Relaxed surfaces of Pd5SnAu4 (P-4m2)

Miller indices refer to the conventional cell with roughly a = 4.0 Å, c = 19.9 Å. A slab's termination, or an adsorbate's site, needn't be the most stable one. Unless it was free, the lattice is the bulk crystal's, which may come from another functional.

A (115) slab (40 Au, 50 Pd and 10 Sn atoms), relaxed in r2SCAN:
100
Lattice="5.7675 0 0 2.8837 24.3927 0 0 0 23.698" pbc="T T F"
Au 2.896 2.999 7.119
Au 5.786 3.008 7.111
Au 4.334 5.449 7.093
Au 2.884 7.926 7.088
Au 5.772 7.929 7.099
Au 4.31 10.373 7.125
Pd 4.35 0.538 7.221
Pd 1.438 0.551 7.225
Pd 1.456 5.476 7.193
Pd 1.434 10.386 7.211
Au 2.868 12.86 7.152
Au 5.756 12.861 7.184
Pd 4.318 15.292 7.258
Pd 7.189 15.285 7.262
Pd 2.867 17.685 7.326
Sn 5.763 17.686 7.308
Sn 2.89 22.552 7.303
Pd 5.763 22.553 7.28
Pd 4.333 20.109 7.353
Pd 7.2 20.125 7.359
Au 2.897 1.298 9.502
Au 5.78 1.315 9.511
Au 1.462 3.763 9.5
Pd 4.343 3.771 9.486
Au 2.903 6.235 9.49
Au 5.777 6.23 9.489
Au 1.445 8.68 9.491
Pd 4.333 8.687 9.487
Au 5.759 11.144 9.516
Au 2.883 11.166 9.524
Pd 4.303 13.593 9.532
Pd 7.207 13.59 9.531
Sn 2.873 15.964 9.513
Pd 5.751 15.997 9.543
Pd 4.327 23.254 9.539
Pd 7.208 23.251 9.536
Pd 4.308 18.425 9.596
Pd 7.199 18.422 9.6
Pd 2.882 20.84 9.603
Sn 5.762 20.899 9.587
Au 2.905 4.526 11.849
Au 5.785 4.526 11.849
Pd 1.456 6.982 11.843
Au 4.342 6.984 11.843
Au 2.89 9.437 11.83
Pd 1.446 11.888 11.844
Pd 4.318 11.894 11.844
Pd 2.869 14.3 11.827
Sn 5.76 14.253 11.769
Pd 4.302 16.722 11.848
Au 2.889 23.984 11.843
Pd 1.456 2.069 11.855
Au 4.342 2.067 11.855
Au 5.773 9.46 11.855
Pd 7.186 16.722 11.85
Pd 5.753 19.144 11.871
Sn 2.877 19.191 11.929
Pd 7.202 21.55 11.854
Pd 4.33 21.556 11.854
Au 5.774 24.007 11.868
Sn 2.879 12.545 14.111
Pd 5.765 12.604 14.095
Pd 4.315 15.022 14.098
Pd 7.192 15.019 14.102
Au 1.445 0.372 14.207
Pd 4.333 0.364 14.211
Au 2.903 2.816 14.208
Au 5.777 2.821 14.209
Au 1.462 5.288 14.198
Pd 4.343 5.281 14.212
Au 5.78 7.736 14.186
Au 2.897 7.753 14.196
Pd 1.444 10.19 14.159
Pd 4.325 10.193 14.162
Pd 2.867 17.447 14.155
Sn 5.757 17.48 14.185
Pd 4.323 19.854 14.167
Pd 7.187 19.851 14.166
Au 2.875 22.3 14.182
Au 5.767 22.278 14.174
Pd 4.316 13.319 16.339
Pd 7.217 13.335 16.345
Pd 2.879 10.891 16.418
Sn 5.774 10.892 16.395
Sn 2.879 15.758 16.39
Pd 5.751 15.759 16.372
Pd 4.305 18.16 16.436
Pd 7.202 18.152 16.44
Pd 1.456 3.575 16.505
Pd 1.438 8.5 16.473
Pd 4.35 8.513 16.477
Au 2.872 20.583 16.514
Au 5.752 20.584 16.546
Pd 4.318 23.058 16.487
Au 2.884 1.125 16.61
Au 5.772 1.123 16.599
Au 4.334 3.602 16.605
Au 5.786 6.044 16.587
Au 2.896 6.052 16.579
Au 7.193 23.071 16.573

A (001) slab (8 Au, 10 Pd and 2 Sn atoms), relaxed in r2SCAN with the first 8 atoms held:
20
Lattice="4.0782 0 0 0 4.0782 0 0 0 31.9532" pbc="T T F"
Pd 2.039 0 12.968
Pd 0 2.039 12.961
Sn 0 0 14.93
Pd 2.039 2.039 14.901
Pd 2.039 0 16.807
Pd 0 2.039 16.809
Au 0 0 18.789
Au 2.039 2.039 18.77
Au 0 0 7.151
Au 2.039 2.039 7.172
Pd 2.039 0 9.124
Pd 0 2.039 9.124
Sn 0 0 10.978
Pd 2.039 2.039 11.045
Au 2.039 0 20.798
Pd 0 2.039 20.786
Au 0 0 22.802
Au 2.039 2.039 22.812
Pd 2.039 0 24.728
Au 0 2.039 24.845

A (113) slab (32 Au, 40 Pd and 8 Sn atoms), relaxed in r2SCAN:
80
Lattice="5.7675 0 0 2.8837 21.493 0 0 0 24.3856" pbc="T T F"
Pd 1.465 2.731 7.246
Au 2.87 13.677 7.221
Au 5.765 13.731 7.25
Pd 4.312 2.734 7.257
Au 4.313 11.33 7.696
Sn 2.888 0.525 7.804
Pd 5.769 0.504 7.822
Pd 7.195 11.36 7.802
Au 2.878 8.996 8.174
Au 5.772 8.997 8.19
Pd 4.318 19.7 8.359
Pd 7.217 19.695 8.355
Au 4.334 6.64 8.666
Pd 1.448 6.683 8.767
Sn 2.887 17.382 8.812
Pd 5.763 17.38 8.864
Au 2.889 4.272 9.078
Au 5.781 4.254 9.078
Pd 4.299 15.059 9.224
Pd 7.225 15.061 9.222
Pd 4.33 1.845 9.824
Pd 1.441 1.851 9.821
Au 2.885 12.682 9.888
Au 5.756 12.668 9.876
Au 1.441 10.24 10.398
Pd 4.331 10.247 10.382
Sn 2.879 21.014 10.373
Pd 5.762 20.973 10.361
Au 2.897 7.864 10.895
Au 5.773 7.86 10.901
Pd 4.319 18.635 10.946
Pd 7.201 18.639 10.943
Au 1.453 5.418 11.322
Pd 4.337 5.424 11.297
Pd 2.876 16.231 11.333
Sn 5.765 16.173 11.325
Au 2.888 3.027 11.872
Au 5.774 3.053 11.891
Pd 4.322 13.908 11.961
Pd 7.208 13.904 11.963
Pd 1.438 0.621 12.424
Pd 4.325 0.625 12.422
Au 2.89 11.476 12.494
Au 5.772 11.501 12.514
Pd 1.454 9.104 13.089
Au 4.337 9.111 13.064
Pd 2.876 19.791 13.052
Sn 5.765 19.848 13.06
Pd 4.319 17.387 13.44
Pd 7.201 17.383 13.443
Au 2.889 6.669 13.484
Au 5.78 6.665 13.49
Pd 1.448 4.281 14.004
Au 4.325 4.288 13.988
Sn 2.879 15.008 14.012
Pd 5.762 15.048 14.024
Au 5.769 1.846 14.497
Au 2.873 1.861 14.509
Pd 4.325 12.677 14.564
Pd 7.214 12.683 14.562
Pd 4.299 20.962 15.161
Pd 7.225 20.96 15.164
Au 2.897 10.274 15.307
Au 5.773 10.256 15.307
Pd 5.763 18.642 15.521
Pd 4.332 7.846 15.619
Sn 2.887 18.64 15.574
Au 1.45 7.888 15.72
Pd 4.318 16.322 16.027
Pd 7.217 16.327 16.031
Au 2.888 5.532 16.195
Au 5.762 5.532 16.211
Pd 4.311 3.169 16.583
Pd 2.885 14.024 16.563
Sn 5.772 14.003 16.581
Au 1.429 3.199 16.69
Au 2.882 0.798 17.136
Pd 4.348 11.797 17.14
Pd 7.195 11.795 17.129
Au 5.754 0.852 17.165

A (100) slab (24 Au, 30 Pd and 6 Sn atoms), relaxed in r2SCAN with the first 20 atoms held:
60
Lattice="4.0782 0 0 0 19.675 0 0 0 24.4756" pbc="T T F"
Sn 0 1.966 11.218
Pd 2.039 3.845 11.218
Au 0 5.824 11.218
Pd 2.039 7.83 11.218
Au 0 9.837 11.218
Au 2.039 11.849 11.218
Au 0 13.851 11.218
Pd 2.039 15.832 11.218
Sn 0 17.709 11.218
Pd 2.039 19.671 11.218
Pd 0 0.004 13.257
Pd 2.039 1.937 13.257
Pd 0 3.843 13.257
Au 2.039 5.806 13.257
Au 0 7.826 13.257
Au 2.039 9.837 13.257
Pd 0 11.845 13.257
Au 2.039 13.869 13.257
Pd 0 15.83 13.257
Pd 2.039 17.738 13.257
Au 0 5.851 7.1
Au 0 9.853 7.121
Au 2.039 11.844 7.121
Au 0 13.832 7.133
Pd 2.039 0.005 7.198
Sn 0 2.013 7.246
Pd 2.039 3.834 7.15
Pd 2.039 7.85 7.196
Pd 2.039 15.844 7.16
Sn 0 17.664 7.246
Pd 0 0.01 9.182
Pd 2.039 1.952 9.193
Pd 0 3.88 9.179
Au 2.039 5.816 9.155
Au 0 7.829 9.167
Au 2.039 9.842 9.163
Pd 0 11.842 9.156
Au 2.039 13.862 9.164
Pd 0 15.808 9.188
Pd 2.039 17.742 9.193
Pd 2.039 19.67 15.247
Sn 0 1.992 15.33
Pd 2.039 3.886 15.289
Au 0 5.855 15.306
Pd 2.039 7.842 15.332
Au 0 9.832 15.312
Au 2.039 11.833 15.307
Au 0 13.823 15.298
Pd 2.039 15.788 15.287
Sn 0 17.678 15.328
Pd 2.039 1.94 17.221
Pd 2.039 17.734 17.226
Pd 0 19.672 17.157
Pd 0 3.891 17.255
Pd 0 11.831 17.278
Pd 0 15.786 17.26
Au 2.039 5.839 17.355
Au 0 7.843 17.37
Au 2.039 9.829 17.378
Au 2.039 13.843 17.361

A (115) slab (32 Au, 40 Pd and 8 Sn atoms), relaxed in r2SCAN:
80
Lattice="5.7675 0 0 2.8837 24.3927 0 0 0 21.372" pbc="T T F"
Au 2.896 3.001 7.14
Au 5.787 3.01 7.128
Au 4.337 5.447 7.124
Au 2.89 7.922 7.099
Au 5.778 7.928 7.117
Au 4.317 10.368 7.121
Au 2.872 12.854 7.136
Pd 4.352 0.543 7.239
Pd 1.435 0.553 7.249
Pd 1.458 5.474 7.216
Pd 1.447 10.379 7.217
Au 5.76 12.853 7.169
Pd 4.32 15.293 7.234
Pd 7.185 15.282 7.24
Pd 2.86 17.694 7.318
Sn 5.757 17.699 7.278
Sn 2.887 22.555 7.297
Pd 5.76 22.561 7.299
Pd 4.332 20.122 7.361
Pd 7.192 20.136 7.36
Au 2.895 1.3 9.515
Au 5.781 1.32 9.529
Au 1.461 3.76 9.524
Pd 4.344 3.769 9.499
Au 2.902 6.234 9.51
Au 5.784 6.231 9.511
Au 1.455 8.677 9.509
Pd 4.336 8.683 9.491
Au 5.763 11.136 9.502
Au 2.888 11.165 9.52
Pd 4.308 13.587 9.509
Pd 7.206 13.583 9.512
Sn 2.871 15.962 9.468
Pd 5.749 15.997 9.511
Pd 4.322 23.251 9.547
Pd 7.213 23.257 9.539
Pd 4.302 18.431 9.584
Pd 7.184 18.433 9.585
Pd 2.873 20.847 9.6
Sn 5.762 20.912 9.609
Au 4.345 6.996 11.848
Au 2.897 9.436 11.843
Pd 1.445 11.891 11.833
Pd 4.322 11.898 11.825
Sn 5.762 14.236 11.763
Pd 2.873 14.302 11.772
Pd 4.302 16.717 11.788
Pd 7.184 16.716 11.787
Pd 1.452 2.073 11.881
Au 4.339 2.079 11.863
Au 2.9 4.525 11.861
Au 5.786 4.522 11.862
Pd 1.46 6.987 11.873
Au 5.779 9.456 11.857
Sn 2.871 19.187 11.904
Pd 5.749 19.152 11.861
Pd 4.308 21.562 11.863
Pd 7.206 21.566 11.86
Au 2.888 23.984 11.852
Au 5.763 24.013 11.87
Pd 4.332 15.026 14.011
Pd 7.192 15.013 14.012
Pd 1.469 10.213 14.133
Pd 4.319 10.203 14.123
Sn 2.887 12.594 14.075
Pd 5.76 12.588 14.073
Sn 5.757 17.45 14.094
Pd 2.86 17.455 14.054
Pd 4.32 19.856 14.138
Pd 7.185 19.867 14.132
Pd 4.331 0.377 14.155
Au 1.454 5.309 14.248
Pd 4.341 5.282 14.156
Au 2.903 7.746 14.244
Au 5.78 7.755 14.232
Au 2.872 22.295 14.236
Au 5.76 22.295 14.203
Au 1.434 0.388 14.251
Au 2.895 2.827 14.255
Au 5.774 2.834 14.273

A (115) slab with O added as an adsorbate (32 Au, 1 O, 40 Pd and 8 Sn atoms), relaxed in r2SCAN with the first 40 atoms held:
81
Lattice="5.7675 0 0 2.8837 24.3927 0 0 0 21.372" pbc="T T F"
Au 2.89 7.922 5.849
Au 2.896 3.001 5.89
Au 5.787 3.01 5.878
Au 4.337 5.447 5.874
Au 5.778 7.928 5.867
Au 4.317 10.368 5.871
Au 2.872 12.854 5.886
Au 5.76 12.853 5.919
Pd 4.352 0.543 5.989
Pd 1.435 0.553 5.999
Pd 1.458 5.474 5.966
Pd 1.447 10.379 5.967
Pd 4.32 15.293 5.984
Pd 7.185 15.282 5.99
Sn 5.757 17.699 6.028
Sn 2.887 22.555 6.047
Pd 5.76 22.561 6.049
Pd 2.86 17.694 6.068
Pd 4.332 20.122 6.111
Pd 7.192 20.136 6.11
Pd 4.344 3.769 8.249
Pd 4.336 8.683 8.241
Sn 2.871 15.962 8.218
Au 2.895 1.3 8.265
Au 5.781 1.32 8.279
Au 1.461 3.76 8.274
Au 2.902 6.234 8.26
Au 5.784 6.231 8.261
Au 1.455 8.677 8.259
Au 5.763 11.136 8.252
Au 2.888 11.165 8.27
Pd 4.308 13.587 8.259
Pd 7.206 13.583 8.262
Pd 5.749 15.997 8.261
Pd 4.302 18.431 8.334
Pd 7.184 18.433 8.335
Pd 2.873 20.847 8.35
Pd 4.322 23.251 8.297
Pd 7.213 23.257 8.289
Sn 5.762 20.912 8.359
Sn 5.767 14.244 10.531
Pd 2.877 14.285 10.539
Pd 1.452 2.084 10.633
Au 4.338 2.091 10.615
Au 2.899 4.531 10.616
Au 5.786 4.529 10.617
Pd 1.46 6.99 10.626
Au 4.343 6.996 10.602
Au 2.898 9.434 10.596
Au 5.778 9.449 10.611
Pd 1.446 11.884 10.577
Pd 4.326 11.893 10.57
Pd 4.333 16.701 10.571
Pd 7.165 16.71 10.57
Pd 5.747 19.182 10.599
Pd 4.301 21.583 10.608
Pd 7.211 21.585 10.605
Au 2.888 24.002 10.604
Au 5.762 24.027 10.62
Sn 2.874 19.178 10.664
Sn 2.886 12.531 12.83
Pd 5.768 12.551 12.835
Pd 4.278 14.915 12.796
Pd 7.259 14.917 12.794
Pd 2.871 17.453 12.776
Pd 4.328 0.4 12.908
Pd 4.338 5.284 12.916
Pd 1.464 10.187 12.887
Pd 4.325 10.183 12.879
Sn 5.758 17.62 12.911
Pd 4.307 19.916 12.898
Pd 7.199 19.923 12.891
Au 1.434 0.416 13.004
Au 2.896 2.842 13.015
Au 5.77 2.848 13.029
Au 1.453 5.309 13.008
Au 2.905 7.737 13.001
Au 5.777 7.74 12.992
Au 2.87 22.335 12.986
Au 5.758 22.336 12.955
O 5.774 15.879 13.95

A (115) slab with O added as an adsorbate (32 Au, 1 O, 40 Pd and 8 Sn atoms), relaxed in r2SCAN with the first 40 atoms held:
81
Lattice="5.7675 0 0 2.8837 24.3927 0 0 0 21.372" pbc="T T F"
Au 2.89 7.922 5.849
Au 2.896 3.001 5.89
Au 5.787 3.01 5.878
Au 4.337 5.447 5.874
Au 5.778 7.928 5.867
Au 4.317 10.368 5.871
Au 2.872 12.854 5.886
Au 5.76 12.853 5.919
Pd 4.352 0.543 5.989
Pd 1.435 0.553 5.999
Pd 1.458 5.474 5.966
Pd 1.447 10.379 5.967
Pd 4.32 15.293 5.984
Pd 7.185 15.282 5.99
Sn 5.757 17.699 6.028
Sn 2.887 22.555 6.047
Pd 5.76 22.561 6.049
Pd 2.86 17.694 6.068
Pd 4.332 20.122 6.111
Pd 7.192 20.136 6.11
Pd 4.344 3.769 8.249
Pd 4.336 8.683 8.241
Sn 2.871 15.962 8.218
Au 2.895 1.3 8.265
Au 5.781 1.32 8.279
Au 1.461 3.76 8.274
Au 2.902 6.234 8.26
Au 5.784 6.231 8.261
Au 1.455 8.677 8.259
Au 5.763 11.136 8.252
Au 2.888 11.165 8.27
Pd 4.308 13.587 8.259
Pd 7.206 13.583 8.262
Pd 5.749 15.997 8.261
Pd 4.302 18.431 8.334
Pd 7.184 18.433 8.335
Pd 2.873 20.847 8.35
Pd 4.322 23.251 8.297
Pd 7.213 23.257 8.289
Sn 5.762 20.912 8.359
Sn 5.759 14.213 10.517
Pd 4.324 16.708 10.535
Pd 7.173 16.715 10.528
Pd 1.454 2.07 10.636
Au 4.342 2.077 10.618
Au 2.901 4.511 10.614
Au 5.789 4.512 10.616
Pd 1.463 6.97 10.632
Au 4.345 6.973 10.607
Au 2.899 9.411 10.602
Au 5.781 9.419 10.595
Pd 1.452 11.871 10.589
Pd 4.322 11.87 10.566
Pd 2.873 14.295 10.571
Sn 2.876 19.206 10.641
Pd 5.749 19.165 10.614
Pd 4.311 21.575 10.615
Pd 7.205 21.577 10.611
Au 2.89 23.991 10.605
Au 5.764 24.018 10.622
Pd 5.74 12.618 12.787
Pd 4.398 15.173 12.843
Pd 7.077 15.163 12.826
Pd 2.856 17.535 12.776
Pd 4.33 0.379 12.915
Pd 4.341 5.237 12.92
Pd 1.428 10.113 12.896
Pd 4.367 10.09 12.891
Sn 2.909 12.313 12.854
Sn 5.751 17.584 12.859
Pd 4.312 19.91 12.902
Pd 7.191 19.919 12.895
Au 1.436 0.392 13.013
Au 2.899 2.808 13.025
Au 5.772 2.814 13.038
Au 1.46 5.259 13.013
Au 2.904 7.684 13.012
Au 5.78 7.672 13.004
Au 2.869 22.324 12.995
Au 5.761 22.323 12.964
O 2.848 14.144 13.773

A (115) slab with O2H added as an adsorbate (32 Au, 1 H, 2 O, 40 Pd and 8 Sn atoms), relaxed in r2SCAN with the first 40 atoms held:
83
Lattice="5.7675 0 0 2.8837 24.3927 0 0 0 21.372" pbc="T T F"
Au 2.89 7.922 5.849
Au 2.896 3.001 5.89
Au 5.787 3.01 5.878
Au 4.337 5.447 5.874
Au 5.778 7.928 5.867
Au 4.317 10.368 5.871
Au 2.872 12.854 5.886
Au 5.76 12.853 5.919
Pd 4.352 0.543 5.989
Pd 1.435 0.553 5.999
Pd 1.458 5.474 5.966
Pd 1.447 10.379 5.967
Pd 4.32 15.293 5.984
Pd 7.185 15.282 5.99
Sn 5.757 17.699 6.028
Sn 2.887 22.555 6.047
Pd 5.76 22.561 6.049
Pd 2.86 17.694 6.068
Pd 4.332 20.122 6.111
Pd 7.192 20.136 6.11
Pd 4.344 3.769 8.249
Pd 4.336 8.683 8.241
Sn 2.871 15.962 8.218
Au 2.895 1.3 8.265
Au 5.781 1.32 8.279
Au 1.461 3.76 8.274
Au 2.902 6.234 8.26
Au 5.784 6.231 8.261
Au 1.455 8.677 8.259
Au 5.763 11.136 8.252
Au 2.888 11.165 8.27
Pd 4.308 13.587 8.259
Pd 7.206 13.583 8.262
Pd 5.749 15.997 8.261
Pd 4.302 18.431 8.334
Pd 7.184 18.433 8.335
Pd 2.873 20.847 8.35
Pd 4.322 23.251 8.297
Pd 7.213 23.257 8.289
Sn 5.762 20.912 8.359
Sn 5.76 14.24 10.513
Pd 2.864 14.302 10.516
Pd 4.284 16.721 10.548
Pd 7.195 16.727 10.542
Pd 1.46 2.074 10.633
Au 4.347 2.082 10.615
Au 2.905 4.525 10.615
Au 5.792 4.524 10.617
Pd 1.463 6.989 10.625
Au 4.348 6.997 10.601
Au 2.898 9.437 10.6
Au 5.778 9.455 10.61
Pd 1.443 11.893 10.583
Pd 4.321 11.903 10.578
Pd 5.752 19.163 10.628
Pd 7.219 21.544 10.632
Pd 4.323 21.558 10.623
Au 2.895 23.981 10.597
Au 5.773 24.012 10.62
Sn 2.89 19.179 10.668
Sn 2.881 12.57 12.833
Pd 5.764 12.58 12.835
Pd 4.305 14.995 12.753
Pd 7.186 15.009 12.754
Sn 5.735 17.403 12.808
Pd 4.352 0.399 12.907
Pd 4.348 5.287 12.913
Pd 1.465 10.21 12.889
Pd 4.324 10.205 12.88
Pd 2.898 17.471 12.867
Pd 4.41 19.883 12.934
Pd 7.267 19.866 12.919
Au 1.459 0.409 13.005
Au 2.911 2.84 13.013
Au 5.787 2.846 13.027
Au 1.462 5.314 13.004
Au 2.909 7.75 12.998
Au 5.782 7.752 12.987
Au 5.807 22.32 12.954
Au 2.912 22.353 12.993
O 2.302 18.809 14.629
O 3.542 19.451 15.078
H 3.196 20.24 15.523

A (115) slab with O2H added as an adsorbate (32 Au, 1 H, 2 O, 40 Pd and 8 Sn atoms), relaxed in r2SCAN with the first 40 atoms held:
83
Lattice="5.7675 0 0 2.8837 24.3927 0 0 0 21.372" pbc="T T F"
Au 2.89 7.922 5.849
Au 2.896 3.001 5.89
Au 5.787 3.01 5.878
Au 4.337 5.447 5.874
Au 5.778 7.928 5.867
Au 4.317 10.368 5.871
Au 2.872 12.854 5.886
Au 5.76 12.853 5.919
Pd 4.352 0.543 5.989
Pd 1.435 0.553 5.999
Pd 1.458 5.474 5.966
Pd 1.447 10.379 5.967
Pd 4.32 15.293 5.984
Pd 7.185 15.282 5.99
Sn 5.757 17.699 6.028
Sn 2.887 22.555 6.047
Pd 5.76 22.561 6.049
Pd 2.86 17.694 6.068
Pd 4.332 20.122 6.111
Pd 7.192 20.136 6.11
Pd 4.344 3.769 8.249
Pd 4.336 8.683 8.241
Sn 2.871 15.962 8.218
Au 2.895 1.3 8.265
Au 5.781 1.32 8.279
Au 1.461 3.76 8.274
Au 2.902 6.234 8.26
Au 5.784 6.231 8.261
Au 1.455 8.677 8.259
Au 5.763 11.136 8.252
Au 2.888 11.165 8.27
Pd 4.308 13.587 8.259
Pd 7.206 13.583 8.262
Pd 5.749 15.997 8.261
Pd 4.302 18.431 8.334
Pd 7.184 18.433 8.335
Pd 2.873 20.847 8.35
Pd 4.322 23.251 8.297
Pd 7.213 23.257 8.289
Sn 5.762 20.912 8.359
Sn 5.768 14.233 10.532
Pd 4.274 16.712 10.505
Pd 1.45 2.067 10.636
Au 4.338 2.074 10.618
Au 2.897 4.513 10.615
Au 5.784 4.512 10.617
Pd 1.456 6.971 10.628
Au 4.34 6.979 10.608
Au 2.893 9.42 10.593
Au 5.78 9.426 10.603
Pd 1.438 11.886 10.612
Pd 4.342 11.87 10.55
Pd 2.865 14.258 10.566
Pd 7.159 16.689 10.556
Pd 5.742 19.149 10.613
Sn 2.866 19.195 10.645
Pd 4.308 21.566 10.614
Pd 7.202 21.569 10.61
Au 2.887 23.984 10.604
Au 5.761 24.014 10.621
Pd 4.331 15.079 12.736
Sn 2.914 12.465 12.826
Pd 5.601 12.553 12.834
Pd 7.178 15.123 12.799
Pd 2.891 17.509 12.782
Sn 5.752 17.485 12.84
Pd 4.328 0.372 12.911
Pd 4.334 5.248 12.918
Pd 4.31 10.094 12.882
Pd 1.445 10.178 12.882
Pd 4.324 19.889 12.892
Pd 7.183 19.881 12.882
Au 1.432 0.386 13.006
Au 2.894 2.81 13.019
Au 5.768 2.817 13.034
Au 1.448 5.272 13.012
Au 2.885 7.698 13.006
Au 5.774 7.702 12.999
Au 2.87 22.303 12.993
Au 5.762 22.308 12.96
O 2.021 13.654 14.457
O 6.501 13.085 14.912
H 6.791 12.319 15.43
